Relaxed point defects in Mg3ZnSe4 (P-43m)

Each is one defect in a periodic cell, named by the atoms that it adds and removes. Nearby atoms may have rearranged, and its site needn't be the most stable one. Unless it was free, the lattice is the bulk crystal's, which may come from another functional.

One interstitial Zn atom (Mg36Se48Zn13, charge +2), relaxed in r2SCAN+rVV10:
97
Lattice="5.8575 11.715 5.8575 5.8575 5.8575 -11.715 -5.8575 11.715 -5.8575" pbc="T T T"
Se 1.404 16.104 -13.124
Mg 2.92 14.593 -11.732
Zn -0.032 17.523 -11.696
Mg 2.928 20.472 -11.576
Se 4.424 10.289 -10.308
Se 1.43 13.12 -10.291
Se -1.443 16.11 -10.281
Se 4.406 16.125 -10.299
Se 1.403 18.949 -10.267
Se 4.453 22 -10.281
Mg 5.726 8.77 -8.781
Mg 2.912 11.689 -8.799
Mg -0.005 14.61 -8.812
Mg 5.874 14.653 -8.786
Mg 2.93 17.555 -8.767
Mg 0.01 20.476 -8.765
Mg 5.849 20.49 -8.764
Mg 2.941 23.389 -8.757
Mg 5.864 26.307 -8.781
Se 4.417 7.245 -7.266
Se 7.355 10.218 -7.345
Se 1.433 10.262 -7.298
Se -1.406 13.102 -7.303
Se 4.447 13.118 -7.317
Se 1.426 16.095 -7.283
Se 7.299 16.149 -7.294
Se 4.426 18.979 -7.284
Se 1.425 21.974 -7.273
Se 7.287 21.987 -7.291
Se 4.428 24.835 -7.284
Mg -2.917 14.634 -6.002
Zn 0.153 17.696 -5.989
Mg 2.904 8.756 -5.87
Zn 0.014 11.673 -5.88
Mg 2.961 14.619 -5.858
Mg 8.792 14.656 -5.862
Zn 5.866 17.567 -5.86
Mg 2.946 20.492 -5.852
Mg 8.765 20.497 -5.851
Zn 5.86 23.414 -5.867
Mg 2.925 26.332 -5.865
Zn 5.739 11.836 -5.714
Se -1.408 10.249 -4.453
Se 1.459 13.094 -4.462
Se 1.427 7.264 -4.435
Se 4.44 10.237 -4.442
Se 7.326 13.123 -4.426
Se -4.358 13.193 -4.37
Se -1.471 16.077 -4.379
Se 4.453 16.117 -4.444
Se 10.302 16.138 -4.405
Se 1.444 18.982 -4.405
Se 7.289 18.984 -4.435
Se 4.443 21.986 -4.435
Mg 2.916 5.833 -2.951
Mg 2.945 23.419 -2.962
Mg -0.012 8.735 -2.941
Mg -2.932 11.549 -2.93
Mg 2.956 11.695 -2.937
Zn -2.919 14.62 -2.934
Mg 0.153 14.622 -2.943
Mg 5.874 14.631 -2.926
Mg 2.974 17.538 -2.931
Mg 8.764 17.564 -2.923
Mg 0.006 20.513 -2.939
Mg 5.861 20.483 -2.94
Se 1.426 10.265 -1.461
Se -1.481 13.181 -1.498
Se 1.409 4.431 -1.444
Se -1.434 7.258 -1.438
Se 4.407 7.26 -1.424
Se 4.442 13.12 -1.444
Se 1.453 16.145 -1.421
Se 7.293 16.123 -1.428
Se -1.395 19.019 -1.41
Se 4.443 18.983 -1.439
Se 1.466 21.988 -1.428
Zn -0.005 5.854 -0.012
Mg 2.939 8.796 0.006
Zn 5.868 11.71 -0.005
Mg 2.963 14.629 -0.021
Zn 0.023 17.566 0.001
Zn 5.862 17.554 -0.016
Mg 2.944 20.449 0.001
Zn 0.155 11.547 0.146
Se 1.416 7.296 1.404
Se 4.431 10.294 1.429
Se 7.288 13.124 1.425
Se 1.429 13.156 1.416
Se 4.437 16.129 1.413
Se 1.438 18.977 1.429
Mg 2.945 5.988 2.926
Mg 2.936 11.724 2.927
Mg 5.869 14.638 2.895
Mg 2.933 17.536 2.919
Se 4.442 13.16 4.432
Zn 5.718 11.546 5.698

One interstitial Zn atom (Mg36Se48Zn13), relaxed in r2SCAN+rVV10:
97
Lattice="5.8575 11.715 5.8575 5.8575 5.8575 -11.715 -5.8575 11.715 -5.8575" pbc="T T T"
Mg -0.001 14.665 -14.648
Se 1.427 16.17 -13.145
Mg 2.931 8.806 -11.712
Zn 0.013 11.743 -11.715
Mg 2.928 14.661 -11.714
Zn 0.01 17.611 -11.727
Mg 2.945 20.541 -11.718
Zn 5.946 17.48 -11.619
Se 4.436 10.319 -10.29
Se 1.428 13.168 -10.285
Se 4.438 16.112 -10.256
Se -1.419 16.178 -10.296
Se 1.443 19.037 -10.305
Se 4.444 22.035 -10.292
Mg 2.931 5.884 -8.79
Mg 0.002 8.812 -8.775
Mg 5.86 8.821 -8.791
Mg -2.929 11.745 -8.781
Mg 2.921 11.738 -8.779
Mg 5.859 14.627 -8.752
Mg 0.001 14.678 -8.793
Mg 2.967 17.609 -8.817
Mg 5.871 20.524 -8.788
Mg 2.937 23.46 -8.784
Se 4.435 7.319 -7.289
Se 1.421 10.319 -7.281
Se -1.427 13.177 -7.278
Se 4.372 13.194 -7.261
Se 1.471 16.18 -7.344
Se 7.281 16.157 -7.279
Se 4.445 19.031 -7.29
Se 1.445 22.035 -7.286
Se 7.291 22.025 -7.283
Se 4.44 24.881 -7.282
Se 7.171 10.421 -7.166
Zn 0.114 17.698 -5.972
Mg 2.942 2.957 -5.857
Mg -2.929 8.808 -5.861
Mg 2.921 8.818 -5.858
Mg 8.757 14.629 -5.86
Mg -2.93 14.679 -5.852
Zn 11.62 17.482 -5.947
Zn 5.859 17.597 -5.853
Mg 2.973 20.559 -5.863
Zn -0.001 5.883 -5.846
Zn -0.007 11.753 -5.846
Mg 2.901 14.705 -5.841
Zn 5.749 11.833 -5.749
Se -1.3 16.286 -4.556
Se -4.533 13.054 -4.532
Se 1.429 7.308 -4.431
Se -1.428 10.313 -4.431
Se 4.374 10.319 -4.391
Se 1.414 13.179 -4.416
Se 7.269 13.194 -4.373
Se 10.243 16.123 -4.431
Se 4.433 16.175 -4.418
Se 7.285 19.027 -4.427
Se 1.49 19.056 -4.449
Se 4.452 22.047 -4.416
Mg 5.879 8.849 -2.961
Mg 0.004 20.491 -2.959
Mg 0.004 2.947 -2.929
Mg -2.927 5.875 -2.928
Mg 2.939 5.881 -2.939
Mg 0.004 8.805 -2.93
Mg -2.929 11.723 -2.931
Mg 2.901 11.748 -2.891
Zn -2.925 14.669 -2.931
Mg -0.01 14.681 -2.923
Mg 5.854 14.699 -2.89
Mg -2.923 17.57 -2.933
Mg 2.933 17.601 -2.927
Se 4.457 7.341 -1.493
Se 1.429 21.985 -1.469
Se 1.429 4.46 -1.425
Se -1.431 7.312 -1.435
Se 1.459 10.258 -1.415
Se 4.428 13.172 -1.415
Se 1.426 16.17 -1.425
Se 7.298 16.188 -1.408
Se -1.431 19.009 -1.436
Se 4.433 19.022 -1.421
Se -1.327 13.053 -1.326
Zn 0.001 5.891 -0.006
Mg 2.967 8.772 -0.001
Zn 5.868 11.742 -0.002
Mg 2.927 14.664 0.009
Zn 0.014 17.608 -0.001
Se 1.441 7.294 1.435
Se 4.442 10.301 1.421
Se 7.292 13.171 1.426
Se 4.431 16.165 1.431
Se 1.436 19.029 1.433
Se 1.454 13.159 1.454
Mg 2.932 11.71 2.929
Se 4.406 13.164 4.405

One interstitial Zn atom (Mg36Se48Zn13, charge +1, atomic moments summing to 0.6 μB), relaxed in r2SCAN+rVV10:
97
Lattice="5.8575 11.715 5.8575 5.8575 5.8575 -11.715 -5.8575 11.715 -5.8575" pbc="T T T"
Se 1.41 16.138 -13.125
Mg 2.927 14.633 -11.71
Zn -0.012 17.573 -11.702
Mg 2.929 20.506 -11.606
Se 4.417 10.303 -10.302
Se 1.424 13.142 -10.291
Se -1.431 16.146 -10.286
Se 4.419 16.141 -10.284
Se 1.415 18.99 -10.266
Se 4.444 22.022 -10.274
Mg 5.752 8.789 -8.785
Mg 2.915 11.722 -8.788
Mg 0.006 14.648 -8.802
Mg 5.854 14.658 -8.778
Mg 2.938 17.571 -8.774
Mg 5.86 20.503 -8.77
Mg 2.925 23.435 -8.768
Mg 5.849 26.346 -8.782
Se 4.413 7.275 -7.272
Se 1.429 10.289 -7.29
Se 7.264 10.307 -7.263
Se -1.413 13.133 -7.303
Se 4.419 13.151 -7.296
Se 1.434 16.138 -7.295
Se 7.287 16.153 -7.289
Se 4.429 19.001 -7.283
Se 1.427 22.001 -7.281
Se 7.284 22.013 -7.287
Se 4.427 24.859 -7.278
Mg -2.926 14.647 -5.964
Mg 2.913 8.789 -5.853
Zn 0.014 11.716 -5.87
Mg 2.942 14.656 -5.863
Mg 8.774 14.656 -5.853
Zn 0.074 17.648 -5.928
Zn 5.858 17.574 -5.858
Mg 2.94 20.511 -5.859
Mg 8.768 20.504 -5.864
Zn 5.854 23.43 -5.858
Zn 5.787 11.788 -5.785
Se -1.404 16.166 -4.455
Se 1.424 7.284 -4.435
Se -1.409 10.28 -4.448
Se 4.422 10.278 -4.425
Se -4.446 13.126 -4.447
Se 1.451 13.133 -4.445
Se 7.291 13.153 -4.415
Se 4.436 16.143 -4.433
Se 10.278 16.141 -4.418
Se 1.445 19.012 -4.426
Se 7.285 19.001 -4.433
Se 4.438 22.004 -4.432
Mg 2.931 23.427 -2.951
Mg -2.928 5.86 -2.93
Mg 2.928 5.865 -2.944
Mg 0.006 8.775 -2.932
Mg 5.855 8.798 -2.918
Mg -2.929 11.605 -2.93
Mg 2.943 11.712 -2.922
Mg 0.109 14.649 -2.931
Zn -2.926 14.652 -2.929
Mg 5.858 14.653 -2.92
Mg 2.95 17.578 -2.936
Mg 8.765 17.569 -2.928
Mg 0.006 20.514 -2.943
Mg 5.859 20.501 -2.935
Se 1.416 4.445 -1.442
Se -1.427 7.29 -1.428
Se 4.422 7.294 -1.441
Se 1.434 10.282 -1.441
Se -1.41 13.127 -1.412
Se 4.435 13.143 -1.431
Se 7.285 16.146 -1.42
Se 1.445 16.163 -1.418
Se -1.414 19.024 -1.417
Se 4.439 19.001 -1.432
Se 1.441 21.999 -1.438
Zn -0.003 5.867 -0.006
Mg 2.939 8.8 -0.006
Zn 5.86 11.717 -0.002
Mg 2.948 14.645 0.001
Mg 8.782 14.643 0
Zn 0.01 17.586 0.004
Zn 5.858 17.572 -0.005
Mg 2.935 20.489 -0.01
Zn 0.074 11.648 0.07
Se 1.417 7.307 1.415
Se 4.428 10.296 1.426
Se 7.283 13.144 1.426
Se 1.436 13.161 1.434
Se 4.429 16.156 1.425
Se 1.43 19.008 1.428
Mg 2.931 5.962 2.928
Mg 2.93 11.718 2.928
Mg 5.852 14.647 2.909
Se 4.424 13.16 4.422
Zn 5.786 11.644 5.785

Mg in place of one Se atom (Mg19Se23Zn6, charge -4), loosely relaxed in r2SCAN+rVV10:
48
Lattice="-5.8575 -5.8575 5.8575 -5.8575 5.8575 5.8575 -5.8575 0 -11.715" pbc="T T T"
Mg -8.674 0.192 -8.882
Se -7.106 1.566 -7.438
Se -10.19 -1.044 -7.302
Zn -5.719 0.11 -6.061
Mg -8.663 2.868 -5.909
Mg -8.695 -2.733 -5.778
Zn -11.763 0.005 -5.75
Mg -11.815 5.512 -5.716
Zn -10.536 -4.212 -5.216
Se -7.064 -1.235 -4.485
Se -10.182 1.454 -4.411
Mg -11.552 -2.855 -3.391
Mg -3.069 -0.1 -2.958
Mg -8.741 -0.048 -2.959
Mg -11.623 2.948 -2.948
Mg -15.259 0.602 -1.596
Se -10.153 4.524 -1.59
Se -4.512 -1.611 -1.425
Se -10.193 -1.48 -1.447
Se -7.254 1.381 -1.417
Se -12.866 1.52 -1.335
Mg -8.841 2.929 -0.104
Mg -8.635 -2.936 -0.017
Zn -11.617 -0.077 -0.008
Zn -5.863 -0.127 0.025
Se -4.44 1.427 1.294
Se -10.223 -4.392 1.378
Se -13.065 -1.476 1.424
Se -10.198 1.39 1.442
Se -7.376 4.353 1.409
Se -7.159 -1.545 1.58
Mg -14.933 0.329 2.251
Mg -11.828 2.82 2.825
Mg -5.958 2.761 2.828
Mg -11.653 -2.948 2.944
Mg -8.765 -0.096 2.95
Mg -5.665 -3.058 3.508
Se -13.221 1.323 4.311
Se -4.469 4.061 4.325
Se -7.568 -4.529 4.415
Se -10.295 -1.43 4.494
Se -7.393 1.417 4.457
Zn -11.783 0.074 5.914
Mg -8.632 -2.819 5.974
Mg -9.038 2.654 5.995
Se -7.435 -1.126 7.436
Se -7.567 4.135 7.414
Se -10.435 1.288 7.584

Mg in place of one Se atom (Mg19Se23Zn6, charge -2), loosely relaxed in r2SCAN+rVV10:
48
Lattice="-5.8575 -5.8575 5.8575 -5.8575 5.8575 5.8575 -5.8575 0 -11.715" pbc="T T T"
Mg -8.933 -0.095 -8.598
Se -7.283 1.424 -7.389
Se -10.27 -1.574 -6.973
Zn -5.731 0.108 -6.054
Mg -8.717 2.927 -5.932
Mg -8.131 -3.09 -5.776
Zn -11.798 -0.115 -5.652
Zn -10.246 -4.307 -5.313
Se -10.155 1.401 -4.486
Se -6.979 -1.283 -4.444
Se -13.242 -1.391 -4.196
Mg -11.62 -3.232 -3.286
Mg -11.498 3.06 -3.099
Mg -8.743 -0.084 -2.986
Mg -3.131 -0.025 -3.013
Mg -15.152 0.536 -1.88
Se -10.1 4.655 -1.664
Se -10.218 -1.594 -1.559
Se -12.71 1.417 -1.644
Se -7.289 1.408 -1.456
Se -4.414 -1.502 -1.354
Zn -11.574 -0.12 -0.127
Mg -0.397 0.016 -0.058
Mg -8.842 2.983 -0.138
Mg -8.686 -2.892 -0.009
Zn -5.864 -0.014 0.01
Se -10.316 -4.312 1.355
Se -13.168 -1.316 1.357
Se -10.227 1.404 1.373
Se -7.243 -1.416 1.506
Se -4.468 1.364 1.487
Se -7.396 4.371 1.457
Se -1.648 -1.543 1.561
Mg -14.65 0.626 2.559
Mg -11.79 -2.858 2.889
Mg -5.999 2.782 2.944
Mg -11.649 2.887 2.926
Mg -8.836 -0.043 2.974
Mg -5.887 -2.949 3.141
Se -7.684 -4.321 4.299
Se -10.375 -1.426 4.493
Se -7.37 1.319 4.54
Se -13.051 1.435 4.472
Se -4.639 4.189 4.498
Mg -8.823 -2.826 6.027
Zn -11.748 -0.013 5.989
Mg -8.904 2.746 6.013
Se -10.371 1.33 7.534

Mg in place of one Se atom (Mg19Se23Zn6), relaxed in r2SCAN+rVV10:
48
Lattice="-5.8575 -5.8575 5.8575 -5.8575 5.8575 5.8575 -5.8575 0 -11.715" pbc="T T T"
Se -7.24 -1.364 -10.193
Mg -8.754 0.084 -8.726
Se -7.19 1.47 -7.267
Se -10.195 4.356 -7.298
Se -10.242 -1.32 -7.244
Zn -5.93 -0.06 -5.804
Zn -11.655 0.067 -5.825
Mg -8.706 2.916 -5.801
Mg -9.042 -3.132 -5.7
Mg -11.515 -5.541 -5.517
Se -12.88 -1.669 -4.502
Se -7.395 -1.533 -4.423
Se -4.54 1.427 -4.36
Se -10.26 1.469 -4.357
Mg -11.342 -3.203 -2.976
Mg -14.282 -0.319 -2.969
Mg -5.915 -2.937 -2.866
Mg -8.792 -0.026 -2.882
Mg -3.033 -0.012 -2.875
Mg -11.698 2.959 -2.845
Se -10.284 -1.46 -1.382
Se -13.097 1.382 -1.402
Se -7.31 1.442 -1.395
Se -10.273 4.49 -1.39
Se -7.316 -4.429 -1.332
Se -4.472 -1.471 -1.332
Zn -5.881 0.025 0.031
Mg -8.8 2.955 0.032
Mg -8.831 -2.948 0.097
Zn -11.7 -0.032 0.06
Se -7.346 -1.366 1.471
Se -13.234 -1.309 1.524
Se -4.457 1.441 1.465
Se -10.308 1.462 1.471
Se -7.326 4.431 1.517
Mg -14.834 0.256 2.899
Mg -11.78 -2.852 2.987
Mg -5.956 -2.771 3.032
Mg -8.827 0.061 3.006
Mg -5.889 2.907 2.996
Se -7.388 -4.424 4.421
Se -10.322 -1.376 4.507
Se -7.333 1.457 4.55
Mg -8.828 -2.933 5.864
Zn -11.754 0.006 5.968
Mg -8.785 2.977 6.01
Se -10.239 1.368 7.487
Zn -10.187 1.231 10.097

Mg in place of one Se atom (Mg19Se23Zn6, charge +4), relaxed in r2SCAN+rVV10:
48
Lattice="-5.8575 -5.8575 5.8575 -5.8575 5.8575 5.8575 -5.8575 0 -11.715" pbc="T T T"
Se -7.263 -1.436 -10.065
Mg -8.74 0.134 -8.726
Se -10.258 -1.295 -7.236
Se -7.143 1.456 -7.237
Mg -8.388 -2.465 -6.097
Mg -8.633 2.929 -5.769
Zn -11.527 0.042 -5.677
Zn -5.713 0.119 -5.745
Se -13.064 -1.304 -4.39
Se -10.195 1.537 -4.368
Se -7.169 -1.275 -4.316
Mg -14.546 0.115 -2.859
Mg -8.703 0.142 -2.876
Mg -2.866 0.258 -2.854
Mg -5.882 -2.839 -2.83
Mg -11.605 2.936 -2.827
Mg -11.917 -2.477 -2.513
Se -15.914 -1.435 -1.393
Se -4.272 -1.392 -1.381
Se -7.184 1.533 -1.4
Se -7.22 -4.319 -1.286
Se -10.135 -1.247 -1.302
Se -13.052 1.484 -1.291
Se -10.248 4.502 -1.345
Mg -8.702 2.992 -0.018
Mg -8.718 -2.81 0.112
Zn -11.616 0.086 0.093
Zn -5.899 0.177 0.12
Se -4.319 1.46 1.41
Se -10.208 -4.299 1.482
Se -13.033 -1.332 1.471
Se -7.174 -1.346 1.482
Se -10.129 1.565 1.611
Se -7.25 4.468 1.584
Mg -5.596 2.963 2.946
Mg -11.606 -2.837 2.982
Mg -5.787 -2.829 2.994
Mg -8.665 -0.047 3.049
Zn -8.675 3.051 3.052
Mg -14.276 -0.209 3.296
Se -7.203 -4.267 4.518
Se -10.236 -1.356 4.529
Se -7.237 1.603 4.48
Mg -6.079 5.54 5.636
Mg -8.721 -2.823 5.939
Zn -11.547 0.153 5.865
Mg -8.774 2.956 6.119
Se -10.276 1.45 7.434

Mg in place of one Se atom (Mg19Se23Zn6, charge -3, atomic moments summing to 0.3 μB), loosely relaxed in r2SCAN+rVV10:
48
Lattice="-5.8575 -5.8575 5.8575 -5.8575 5.8575 5.8575 -5.8575 0 -11.715" pbc="T T T"
Se -7.042 1.536 -7.475
Zn -5.725 0.104 -6.001
Mg -8.626 2.838 -5.952
Mg -8.732 -2.628 -5.897
Zn -11.779 0.022 -5.755
Mg -11.727 5.408 -5.773
Zn -10.365 -4.335 -5.277
Se -7.115 -1.241 -4.473
Se -10.194 1.472 -4.436
Se -13.194 -1.252 -4.288
Mg -11.365 -2.904 -3.381
Mg -8.755 -0.002 -2.945
Mg -3.038 -0.022 -2.898
Mg -11.641 2.93 -2.936
Mg -15.229 0.548 -1.852
Se -10.189 4.48 -1.526
Se -4.51 -1.568 -1.433
Se -10.199 -1.451 -1.441
Se -7.267 1.405 -1.402
Se -12.918 1.522 -1.32
Mg -8.833 2.922 -0.051
Mg -8.665 -2.917 -0.009
Zn -11.644 -0.073 0.001
Zn -5.879 -0.119 0.021
Se -4.463 1.43 1.288
Se -10.237 -4.364 1.415
Se -13.126 -1.45 1.414
Se -10.23 1.39 1.449
Se -7.394 4.392 1.444
Se -7.183 -1.533 1.573
Mg -15.015 0.207 2.43
Mg -2.828 0.207 2.821
Mg -5.985 2.753 2.821
Mg -11.814 2.852 2.845
Mg -11.709 -2.917 2.94
Mg -8.78 -0.081 2.948
Mg -5.684 -3.037 3.434
Se -13.253 1.347 4.308
Se -4.416 4.023 4.26
Se -4.376 -1.026 4.368
Se -7.488 -4.506 4.516
Se -10.334 -1.406 4.481
Se -7.409 1.422 4.47
Zn -11.837 0.046 5.883
Mg -8.718 -2.791 5.955
Mg -9.028 2.716 5.974
Se -7.542 4.163 7.41
Se -10.451 1.305 7.509

Mg in place of one Se atom (Mg19Se23Zn6, charge -1, atomic moments summing to 0.3 μB), relaxed in r2SCAN+rVV10:
48
Lattice="-5.8575 -5.8575 5.8575 -5.8575 5.8575 5.8575 -5.8575 0 -11.715" pbc="T T T"
Mg -8.855 -0.127 -8.635
Se -7.4 1.437 -7.237
Se -10.226 -1.63 -7.017
Zn -5.784 0.076 -5.997
Zn -11.677 -0.059 -5.779
Mg -8.815 2.989 -5.807
Mg -8.491 -3.175 -5.502
Zn -10.597 -4.384 -4.543
Se -13.21 -1.352 -4.35
Se -7.092 -1.321 -4.442
Se -10.261 1.435 -4.398
Mg -3.03 -0.021 -3.054
Mg -8.724 -0.018 -2.967
Mg -11.653 2.997 -2.934
Mg -11.816 -2.901 -2.838
Mg -14.657 0.058 -2.797
Se -10.164 4.656 -1.654
Se -10.222 -1.417 -1.429
Se -4.378 -1.435 -1.405
Se -12.998 1.445 -1.432
Se -7.259 1.445 -1.443
Mg -0.316 -0.032 -0.089
Mg -8.817 3.025 -0.142
Mg -8.705 -2.885 0.009
Zn -11.626 -0.002 0
Zn -5.827 0.018 -0.011
Se -10.292 -4.359 1.348
Se -13.087 -1.394 1.421
Se -10.22 1.492 1.402
Se -7.309 4.372 1.423
Se -7.224 -1.381 1.461
Se -4.387 1.357 1.473
Mg -14.442 0.446 2.666
Mg -11.687 -2.9 2.925
Mg -8.778 0.015 2.936
Mg -11.667 2.95 2.941
Mg -5.859 2.856 2.907
Mg -5.84 -2.898 3.015
Se -7.519 -4.344 4.241
Se -4.479 4.371 4.399
Se -10.272 -1.415 4.466
Se -7.248 1.371 4.468
Se -13.013 1.472 4.52
Mg -8.768 -2.923 5.931
Zn -11.7 -0.035 5.93
Mg -8.841 2.799 5.88
Se -10.328 1.399 7.38
Se -7.463 4.279 7.374

Mg in place of one Se atom (Mg19Se23Zn6, charge +1, atomic moments summing to 0.4 μB), loosely relaxed in r2SCAN+rVV10:
48
Lattice="-5.8575 -5.8575 5.8575 -5.8575 5.8575 5.8575 -5.8575 0 -11.715" pbc="T T T"
Mg -8.767 -0.113 -8.8
Se -7.191 1.486 -7.417
Se -10.213 -1.589 -7.218
Zn -11.683 -0.136 -5.871
Zn -5.773 -0.03 -5.935
Mg -8.913 2.662 -5.764
Mg -8.863 -3.222 -5.662
Zn -11.456 -5.612 -5.599
Se -7.245 -1.488 -4.579
Se -4.392 1.382 -4.484
Se -13.075 4.395 -4.457
Se -13.068 -1.609 -4.347
Se -10.36 1.267 -4.332
Mg -11.303 -3.579 -3.555
Mg -8.713 -0.133 -2.974
Mg -2.854 -0.011 -2.969
Mg -11.759 2.89 -2.9
Mg -12.964 -1.646 -1.624
Se -10.216 4.485 -1.61
Se -10.316 -1.589 -1.545
Se -4.389 -1.431 -1.501
Se -7.266 1.389 -1.513
Se -15.941 -1.455 -1.427
Se -13.161 1.232 -1.441
Mg -8.733 -3.041 -0.075
Zn -5.824 -0.028 -0.063
Mg -8.698 2.999 -0.125
Zn -11.443 0.043 0.046
Se -13.126 -1.479 1.245
Se -7.281 -1.46 1.333
Se -4.406 1.344 1.427
Se -10.147 1.492 1.401
Se -7.199 4.399 1.403
Mg -14.723 0.17 2.598
Mg -11.674 -2.965 2.859
Mg -5.876 -2.931 2.895
Mg -8.703 -0.032 2.901
Mg -11.696 2.937 2.876
Mg -5.77 2.898 2.931
Se -13.134 1.344 4.275
Se -7.195 -4.491 4.41
Se -10.226 -1.482 4.376
Se -7.196 1.363 4.441
Zn -11.715 -0.049 5.738
Mg -8.77 -3.057 5.809
Mg -8.711 2.959 5.78
Se -10.343 1.501 7.116
Mg -8.929 0.07 8.533

One interstitial Se atom (Mg18Se25Zn6, charge -2), loosely relaxed in r2SCAN+rVV10:
49
Lattice="-5.8575 -5.8575 5.8575 -5.8575 5.8575 5.8575 -5.8575 0 -11.715" pbc="T T T"
Mg -8.702 -0.054 -8.767
Se -7.219 1.577 -7.455
Se -10.279 -1.438 -7.271
Zn -5.66 0.234 -6.104
Zn -11.697 0.005 -5.856
Mg -8.711 2.901 -5.824
Mg -8.834 -2.854 -5.609
Se -10.578 -4.695 -4.741
Se -7.018 -1.086 -4.727
Se -13.054 -1.442 -4.4
Se -10.247 1.39 -4.413
Mg -3.023 -0.05 -3.092
Mg -11.411 -2.867 -2.97
Se -8.764 -2.926 -2.952
Mg -6.126 -2.866 -2.925
Mg -8.768 -0.213 -2.948
Mg -11.694 2.922 -2.923
Mg -14.52 -0.052 -2.794
Se -10.18 4.486 -1.564
Se -4.487 -1.444 -1.489
Se -7.293 1.39 -1.476
Se -13.222 1.588 -1.332
Se -10.517 -1.093 -1.169
Mg -8.703 -2.854 -0.286
Mg -8.828 2.902 -0.064
Zn -5.84 0.005 -0.034
Zn -11.875 0.221 0.213
Se -10.17 -4.263 1.301
Se -7.26 -1.436 1.382
Se -4.354 1.35 1.41
Se -13.217 -1.374 1.532
Se -7.286 4.253 1.48
Se -10.321 1.571 1.56
Mg -5.845 -2.969 2.915
Mg -11.704 -2.937 2.892
Mg -8.84 -0.056 2.88
Mg -14.628 0.288 2.912
Mg -5.844 2.756 2.918
Se -7.354 -4.537 4.274
Se -7.334 1.348 4.423
Se -4.399 4.254 4.353
Se -10.164 -1.59 4.457
Se -12.822 1.165 4.711
Zn -6.023 5.603 5.643
Mg -8.919 2.823 5.801
Mg -8.629 -3.031 5.889
Zn -11.526 -0.256 6.045
Se -7.381 4.266 7.229
Se -10.194 1.316 7.416

One interstitial Se atom (Mg18Se25Zn6), relaxed in r2SCAN+rVV10:
49
Lattice="-5.8575 -5.8575 5.8575 -5.8575 5.8575 5.8575 -5.8575 0 -11.715" pbc="T T T"
Mg -8.681 0.041 -8.86
Se -7.164 1.454 -7.374
Se -10.2 4.282 -7.365
Se -10.213 -1.308 -7.348
Zn -11.665 0.035 -5.876
Zn -5.752 0.072 -5.912
Mg -8.688 2.857 -5.872
Mg -8.753 -2.817 -5.847
Se -11.045 -4.164 -5.254
Se -7.176 -1.292 -4.483
Se -13.115 -1.317 -4.408
Se -10.227 1.432 -4.434
Se -9.354 -4.011 -3.552
Mg -5.891 -2.905 -2.95
Mg -2.951 -0.077 -3.032
Mg -11.621 -2.814 -2.935
Mg -14.602 0.038 -2.858
Mg -8.721 0.024 -2.928
Mg -11.687 2.854 -2.912
Se -4.41 -1.449 -1.458
Se -10.249 -1.296 -1.359
Se -7.217 1.435 -1.423
Se -10.259 4.342 -1.399
Se -13.136 1.45 -1.336
Mg -8.715 -2.878 -0.036
Zn -5.796 -0.013 -0.019
Mg -8.757 2.853 0.031
Zn -11.676 0.055 0.078
Se -10.191 -4.396 1.367
Se -13.044 -1.51 1.426
Se -7.222 -1.406 1.43
Se -4.333 1.414 1.35
Se -7.231 4.366 1.412
Se -10.26 1.439 1.51
Mg -11.595 -2.977 2.941
Mg -8.74 -0.022 2.94
Mg -5.801 2.829 2.856
Mg -5.809 -2.898 2.96
Mg -14.311 -0.289 3.219
Se -7.34 -4.484 4.287
Se -7.251 1.429 4.407
Se -10.204 -1.454 4.455
Se -12.953 1.412 4.582
Zn -6.013 5.469 5.617
Mg -8.819 2.858 5.818
Mg -8.65 -2.925 5.861
Zn -11.564 -0.062 5.964
Se -7.302 4.289 7.279
Se -10.238 1.431 7.364

One interstitial Se atom (Mg18Se25Zn6, charge +2, atomic moments summing to 1.3 μB), relaxed in r2SCAN+rVV10:
49
Lattice="-5.8575 -5.8575 5.8575 -5.8575 5.8575 5.8575 -5.8575 0 -11.715" pbc="T T T"
Se -10.286 -1.46 -7.28
Se -7.304 1.403 -7.285
Mg -8.536 -2.694 -5.956
Zn -5.773 0.077 -5.879
Mg -8.811 2.861 -5.81
Se -11.521 -4.302 -4.811
Se -7.147 -1.313 -4.391
Se -10.291 1.37 -4.417
Se -9.549 -3.881 -3.76
Mg -3.016 -0.066 -3.041
Mg -8.729 0.041 -2.914
Mg -11.698 2.859 -2.935
Mg -5.834 2.91 -2.939
Mg -11.905 -2.623 -2.62
Se -4.402 -1.427 -1.419
Se -13.152 1.404 -1.402
Se -7.252 1.451 -1.417
Se -10.323 4.394 -1.429
Se -10.219 -1.309 -1.322
Mg -8.712 -2.895 0.023
Zn -5.844 -0.008 -0.022
Mg -8.792 2.895 0
Zn -11.711 0.069 0.091
Se -10.251 -4.37 1.381
Se -13.136 -1.462 1.391
Se -7.235 -1.409 1.441
Se -4.392 1.393 1.384
Se -7.288 4.403 1.407
Se -10.262 1.437 1.468
Mg -5.867 2.842 2.832
Mg -5.836 -2.944 2.893
Mg -8.761 -0.019 2.928
Mg -2.954 -0.012 2.905
Mg -11.662 2.946 2.945
Mg -14.398 -0.24 3.176
Se -7.352 -4.477 4.325
Se -10.282 -1.432 4.403
Se -7.261 1.413 4.414
Se -4.391 4.314 4.353
Se -13.052 1.444 4.487
Zn -6.215 5.35 5.433
Mg -8.827 -2.935 5.824
Zn -5.835 0.013 5.82
Mg -8.84 2.834 5.806
Zn -11.67 -0.067 5.888
Se -7.313 -1.385 7.247
Se -10.296 1.388 7.289
Se -7.346 4.314 7.288
Mg -8.816 0.035 8.799
